Relaxed structures: Fm-3m MgS(100) on I4/mmm Ba2ZrS4(001)

9 cells of MgS(100) on 5 of Ba2ZrS4(001), with [01-1] along [2-10]; the film is strained by +0.9% and +0.9% in the plane and −0.3% along its normal. The learned potential PET-MAD placed the film on the substrate, for up to three pairs of terminations. DFT then relaxed up to 6 Å on each side of the interface, with the rest of the substrate held and the rest of the film rigid, and the same atoms of each slab alone.

The interface (30 Ba, 63 Mg, 123 S and 15 Zr atoms), relaxed in r2SCAN+rVV10:
231
Lattice="4.9585 9.917 0 -9.917 4.9585 0 0 0 53.76" pbc="T T F"
S -4.964 4.953 7.214
S -0.006 4.953 7.214
S -4.964 9.911 7.214
S -0.006 9.911 7.214
S 4.952 9.911 7.214
Ba -2.472 2.478 7.648
Ba -7.431 7.436 7.648
Ba -2.472 7.436 7.648
Ba 2.486 7.436 7.648
Ba -2.472 12.395 7.648
S -4.952 2.477 9.787
S 0.006 2.477 9.787
Zr -9.914 4.956 9.752
S -7.437 4.956 9.787
Zr -4.955 4.956 9.752
S -2.478 4.956 9.787
Zr 0.003 4.956 9.752
S -4.952 7.435 9.787
S 0.006 7.435 9.787
S -7.437 9.915 9.787
Zr -4.955 9.915 9.752
S -2.478 9.915 9.787
Zr 0.003 9.915 9.752
S 2.48 9.915 9.787
S -4.952 12.393 9.787
Ba -2.479 2.479 12.023
Ba -7.438 7.438 12.023
Ba -2.479 7.438 12.023
Ba 2.479 7.438 12.023
Ba -2.479 12.396 12.023
S 0 0 12.366
S -4.958 4.958 12.366
S 0 4.958 12.366
S -4.958 9.917 12.366
S 0 9.917 12.366
S -2.479 2.479 15.089
S -7.438 7.438 15.089
S -2.479 7.438 15.089
S 2.479 7.438 15.089
S -2.479 12.396 15.089
Ba 0 0 15.432
Ba -4.958 4.958 15.432
Ba 0 4.958 15.432
Ba -4.958 9.917 15.432
Ba 0 9.917 15.432
S -4.958 2.479 17.669
Zr -2.479 2.479 17.669
S 0 2.479 17.669
S -7.438 4.958 17.669
S -2.479 4.958 17.669
S 2.479 4.958 17.669
Zr -7.438 7.438 17.669
S -4.959 7.438 17.669
Zr -2.479 7.438 17.669
S 0 7.438 17.669
Zr 2.479 7.438 17.669
S -2.479 9.917 17.669
S 2.479 9.917 17.669
S -4.958 12.396 17.669
Zr -2.479 12.396 17.669
Ba 0 0 19.905
Ba -4.958 4.958 19.905
Ba 0 4.958 19.905
Ba -4.958 9.917 19.905
Ba 0 9.917 19.905
S -2.479 2.479 20.248
S -7.438 7.438 20.248
S -2.479 7.438 20.248
S 2.479 7.438 20.248
S -2.479 12.396 20.248
S 0 0 22.971
S -4.958 4.958 22.971
S 0 4.958 22.971
S -4.958 9.917 22.971
S 0 9.917 22.971
Ba -2.479 2.479 23.314
Ba -7.438 7.438 23.314
Ba -2.479 7.438 23.314
Ba 2.479 7.438 23.314
Ba -2.479 12.396 23.314
S -7.439 4.946 25.397
S -0.006 7.444 25.397
S -4.916 7.413 25.531
Zr 0.016 0.029 25.562
S -0.014 2.513 25.579
Zr -4.971 4.942 25.552
S -2.508 4.934 25.593
S 2.456 4.928 25.576
Zr -0.025 4.977 25.561
Zr -4.959 9.921 25.564
Zr 0.021 9.909 25.553
S 2.51 9.936 25.579
S -2.456 9.979 25.577
S -5.008 12.419 25.62
S 0.03 12.372 25.593
Ba -7.293 7.338 27.719
Ba 2.341 7.327 27.73
Ba -2.384 7.57 27.725
Ba -2.579 12.529 27.738
Ba -2.463 2.456 27.771
S -4.943 9.796 28.033
S -5.243 4.799 28.123
S -9.648 5.175 28.125
S -0.185 5.254 28.124
S 0.193 9.659 28.124
Mg -5.63 4.348 30.743
Mg 0.666 9.315 30.742
Mg -9.262 5.705 30.755
Mg -0.693 5.679 30.755
S 1.731 6.689 30.868
S -6.627 6.782 30.865
S -1.771 8.332 30.866
S -0.026 11.771 30.945
S -3.311 13.193 30.87
S -0.002 3.234 30.962
S -3.184 5.046 30.952
S 3.159 9.983 30.953
Mg -4.202 7.569 31.21
Mg -7.418 9.209 31.217
S -4.98 10.012 31.225
Mg -2.529 10.764 31.23
Mg -5.756 12.453 31.232
Mg -2.497 2.562 31.331
S -5.784 4.247 33.515
S -9.115 5.814 33.519
S -0.799 5.845 33.518
Mg -6.674 6.652 33.546
Mg 1.605 6.735 33.549
Mg -1.636 8.285 33.544
S 0.769 9.176 33.516
Mg -3.266 13.327 33.548
Mg 0.007 3.342 33.56
Mg -3.287 5.058 33.554
Mg 3.254 9.975 33.56
Mg -0.034 11.676 33.556
S -2.496 2.553 33.701
S -4.145 7.49 33.652
S -7.479 9.16 33.656
Mg -4.977 9.997 33.673
S -2.467 10.821 33.661
S -5.807 12.501 33.663
Mg -2.494 2.554 36.182
S -0.015 3.38 36.182
Mg -5.8 4.206 36.182
S -3.321 5.033 36.182
Mg -9.105 5.859 36.182
Mg -0.841 5.859 36.182
S -6.626 6.686 36.182
S 1.638 6.686 36.182
Mg -4.147 7.512 36.182
S -1.668 8.338 36.182
Mg -7.453 9.165 36.182
Mg 0.811 9.165 36.182
S -4.973 9.991 36.182
S 3.291 9.991 36.182
Mg -2.494 10.818 36.182
S -0.015 11.644 36.182
Mg -5.8 12.47 36.182
S -3.321 13.297 36.182
S -2.494 2.554 38.765
Mg -0.015 3.38 38.765
S -5.8 4.206 38.765
Mg -3.321 5.033 38.765
S -9.105 5.859 38.765
S -0.841 5.859 38.765
Mg -6.626 6.686 38.765
Mg 1.638 6.686 38.765
S -4.147 7.512 38.765
Mg -1.668 8.338 38.765
S -7.453 9.165 38.765
S 0.811 9.165 38.765
Mg -4.973 9.991 38.765
Mg 3.291 9.991 38.765
S -2.494 10.818 38.765
Mg -0.015 11.644 38.765
S -5.8 12.47 38.765
Mg -3.321 13.297 38.765
Mg -2.494 2.554 41.347
S -0.015 3.38 41.347
Mg -5.8 4.206 41.347
S -3.321 5.033 41.347
Mg -9.105 5.859 41.347
Mg -0.841 5.859 41.347
S -6.626 6.686 41.347
S 1.638 6.686 41.347
Mg -4.147 7.512 41.347
S -1.668 8.338 41.347
Mg -7.453 9.165 41.347
Mg 0.811 9.165 41.347
S -4.973 9.991 41.347
S 3.291 9.991 41.347
Mg -2.494 10.818 41.347
S -0.015 11.644 41.347
Mg -5.8 12.47 41.347
S -3.321 13.297 41.347
S -2.495 2.552 43.898
S -5.801 4.205 43.898
S -9.106 5.858 43.898
S -0.842 5.858 43.898
S -4.148 7.51 43.898
S -7.454 9.163 43.898
S 0.811 9.163 43.898
S -2.495 10.816 43.898
S -5.801 12.469 43.898
Mg -0.014 3.381 43.975
Mg -3.32 5.034 43.975
Mg -6.625 6.687 43.975
Mg 1.639 6.687 43.975
Mg -1.667 8.339 43.975
Mg -4.973 9.992 43.975
Mg 3.292 9.992 43.975
Mg -0.014 11.645 43.975
Mg -3.32 13.298 43.975
Mg -2.496 2.557 46.395
Mg -5.802 4.21 46.395
Mg -9.108 5.862 46.395
Mg -0.844 5.862 46.395
Mg -4.149 7.515 46.395
Mg -7.455 9.168 46.395
Mg 0.809 9.168 46.395
Mg -2.496 10.821 46.395
Mg -5.802 12.474 46.395
S -0.016 3.379 46.575
S -3.322 5.032 46.575
S -6.628 6.685 46.575
S 1.637 6.685 46.575
S -1.669 8.338 46.575
S -4.975 9.991 46.575
S 3.29 9.991 46.575
S -0.016 11.644 46.575
S -3.322 13.296 46.575

The strained slab of Fm-3m MgS(100) alone (63 Mg and 63 S atoms), relaxed in r2SCAN+rVV10:
126
Lattice="4.9585 9.917 0 -9.917 4.9585 0 0 0 28.8" pbc="T T F"
S -0.014 3.379 6.575
S -3.32 5.033 6.575
S -6.625 6.684 6.575
S 1.639 6.684 6.575
S -1.667 8.338 6.575
S -4.972 9.992 6.575
S 3.291 9.991 6.575
S -0.013 11.643 6.575
S -3.32 13.296 6.575
Mg -2.494 2.555 6.76
Mg -5.799 4.207 6.76
Mg -9.105 5.86 6.76
Mg -0.841 5.86 6.76
Mg -4.147 7.513 6.76
Mg -7.452 9.165 6.76
Mg 0.812 9.165 6.76
Mg -2.493 10.818 6.76
Mg -5.8 12.471 6.76
Mg -0.013 3.38 9.19
Mg -3.319 5.032 9.19
Mg -6.624 6.685 9.19
Mg 1.64 6.685 9.19
Mg -1.666 8.338 9.19
Mg -4.971 9.991 9.19
Mg 3.293 9.991 9.19
Mg -0.013 11.643 9.19
Mg -3.318 13.297 9.19
S -2.492 2.553 9.254
S -5.798 4.206 9.254
S -9.104 5.859 9.254
S -0.839 5.858 9.254
S -4.145 7.511 9.254
S -7.451 9.164 9.254
S 0.814 9.164 9.254
S -2.492 10.817 9.254
S -5.798 12.47 9.254
Mg -2.491 2.553 11.818
S -0.012 3.379 11.818
Mg -5.796 4.206 11.818
S -3.317 5.032 11.818
Mg -9.102 5.859 11.818
Mg -0.838 5.859 11.818
S -6.623 6.685 11.818
S 1.641 6.685 11.818
Mg -4.144 7.512 11.818
S -1.664 8.338 11.818
Mg -7.449 9.164 11.818
Mg 0.815 9.164 11.818
S -4.97 9.991 11.818
S 3.294 9.991 11.818
Mg -2.491 10.817 11.818
S -0.012 11.644 11.818
Mg -5.796 12.47 11.818
S -3.317 13.296 11.818
S -2.491 2.553 14.4
Mg -0.012 3.379 14.4
S -5.796 4.206 14.4
Mg -3.317 5.032 14.4
S -9.102 5.859 14.4
S -0.838 5.859 14.4
Mg -6.623 6.685 14.4
Mg 1.641 6.685 14.4
S -4.144 7.512 14.4
Mg -1.664 8.338 14.4
S -7.449 9.164 14.4
S 0.815 9.164 14.4
Mg -4.97 9.991 14.4
Mg 3.294 9.991 14.4
S -2.491 10.817 14.4
Mg -0.012 11.644 14.4
S -5.796 12.47 14.4
Mg -3.317 13.296 14.4
Mg -2.491 2.553 16.983
S -0.012 3.379 16.983
Mg -5.796 4.206 16.983
S -3.317 5.032 16.983
Mg -9.102 5.859 16.983
Mg -0.838 5.859 16.983
S -6.623 6.685 16.983
S 1.641 6.685 16.983
Mg -4.144 7.512 16.983
S -1.664 8.338 16.983
Mg -7.449 9.164 16.983
Mg 0.815 9.164 16.983
S -4.97 9.991 16.983
S 3.294 9.991 16.983
Mg -2.491 10.817 16.983
S -0.012 11.644 16.983
Mg -5.796 12.47 16.983
S -3.317 13.296 16.983
S -2.492 2.552 19.534
S -5.797 4.205 19.534
S -9.103 5.857 19.534
S -0.839 5.857 19.534
S -4.144 7.51 19.534
S -7.45 9.163 19.534
S 0.814 9.163 19.534
S -2.492 10.816 19.534
S -5.797 12.469 19.534
Mg -0.011 3.381 19.611
Mg -3.316 5.033 19.611
Mg -6.622 6.686 19.611
Mg 1.642 6.686 19.611
Mg -1.663 8.339 19.611
Mg -4.969 9.992 19.611
Mg 3.295 9.992 19.611
Mg -0.011 11.645 19.611
Mg -3.316 13.297 19.611
Mg -2.493 2.557 22.031
Mg -5.799 4.209 22.031
Mg -9.104 5.862 22.031
Mg -0.84 5.862 22.031
Mg -4.146 7.515 22.031
Mg -7.452 9.168 22.031
Mg 0.813 9.168 22.031
Mg -2.493 10.821 22.031
Mg -5.799 12.473 22.031
S -0.013 3.379 22.211
S -3.318 5.032 22.211
S -6.624 6.685 22.211
S 1.64 6.685 22.211
S -1.666 8.338 22.211
S -4.971 9.99 22.211
S 3.293 9.99 22.211
S -0.013 11.643 22.211
S -3.318 13.296 22.211
